Relaxed point defects in YSi2 (P6/mmm)

Each is one defect in a periodic cell, named by the atoms that it adds and removes. Nearby atoms may have rearranged, and its site needn't be the most stable one. Unless it was free, the lattice is the bulk crystal's, which may come from another functional.

Rh in place of one Y atom (RhSi32Y15), relaxed in r2SCAN:
48
Lattice="-6.0985 3.521 -8.0045 2.0328 -10.5629 0 4.0657 -21.1258 16.009" pbc="T T T"
Si -4.135 -4.841 -6.252
Si -4.126 -2.472 -5.986
Y -2.033 -3.521 -4.002
Y -4.054 0.02 -4.002
Si -1.955 -12.795 -2.019
Si -2.165 -8.139 -2.044
Si -1.979 -5.784 -2.043
Si -4.019 -4.606 -2.043
Si -0.153 -9.301 -1.915
Si -1.941 -1.041 -1.752
Y -2.186 -10.527 0
Y -0.108 -6.928 0
Y -2.008 -3.478 0
Rh 0 0 0
Si 2.102 -12.764 1.752
Si 0.092 -11.604 1.752
Si -0.153 -9.301 1.915
Si 0.054 -16.347 2.043
Si -1.987 -15.168 2.043
Si -1.955 -12.795 2.019
Si -2.165 -8.139 2.044
Si 0.061 -4.57 2.019
Y 2.033 -10.563 3.909
Y 0 -14.084 4.002
Y -2.021 -10.543 4.002
Y -0.012 -7.062 4.002
Si -0.061 -23.598 5.986
Si 2.165 -20.029 5.96
Si 1.955 -15.372 5.986
Si 1.987 -12.999 5.962
Si -0.054 -11.821 5.962
Si 0.153 -18.867 6.09
Si -0.092 -16.564 6.252
Si -2.102 -15.404 6.252
Y 0.108 -21.24 8.004
Y 2.186 -17.641 8.004
Y -0.025 -14.126 8.004
Y 2.033 -10.563 8.004
Si 1.941 -27.127 9.756
Si 0.153 -18.867 9.919
Si 4.019 -23.562 10.047
Si 1.979 -22.384 10.047
Si 2.165 -20.029 10.049
Si 1.955 -15.372 10.023
Y 2.021 -17.625 12.007
Y 4.066 -21.126 12.1
Si 4.126 -25.696 13.99
Si 4.135 -23.327 14.257

Rh in place of one Si atom (RhSi31Y16), relaxed in r2SCAN:
48
Lattice="-6.0985 3.521 -8.0045 2.0328 -10.5629 0 4.0657 -21.1258 16.009" pbc="T T T"
Rh -4.08 -4.686 -6.003
Si -4.038 -2.392 -6.003
Y -2.016 -10.553 -3.989
Y -2.011 -3.498 -3.959
Si -2.031 -12.901 -2.007
Si -0.007 -9.395 -1.995
Si -2.029 -8.208 -1.994
Si -2.043 -5.862 -2.02
Si -4.077 -4.688 -2.033
Si -2.011 -1.186 -2.001
Y -2.033 -10.582 -0.013
Y -4.06 -7.017 -0.012
Y -0.028 -7.026 -0.046
Y -2.052 -3.538 -0.012
Si 0.049 -16.46 2.001
Si -1.974 -15.292 2.001
Si -2.085 -12.946 2.001
Si 2.017 -12.885 2.001
Si -0.049 -11.757 2.001
Si 0.052 -9.391 2.001
Si -2.019 -8.258 2.001
Si 0.044 -4.685 2.001
Y 0 -21.145 4.015
Y -2.027 -17.58 4.014
Y 2.004 -17.588 4.048
Y -0.019 -14.101 4.014
Y 2.024 -10.593 4.046
Si 0.002 -23.464 6.01
Si 2.026 -19.958 5.997
Si 0.004 -18.771 5.996
Si -0.01 -16.425 6.022
Si -2.045 -15.251 6.035
Si 2.028 -15.265 5.996
Si 2.048 -12.919 6.003
Si 0.022 -11.749 6.003
Y 0.016 -21.116 7.992
Y 2.034 -17.606 7.99
Y 0.022 -14.061 7.961
Si 1.969 -26.957 10.006
Si 4.036 -23.472 10.006
Si 2.027 -22.247 10.006
Si 2.037 -19.889 10.006
Si 0.006 -18.754 10.006
Si 2.015 -15.274 10.006
Y 4.067 -28.169 12.022
Si 4.061 -25.827 14.015
Si 4.08 -23.482 14.008
Y 4.056 -21.156 15.965
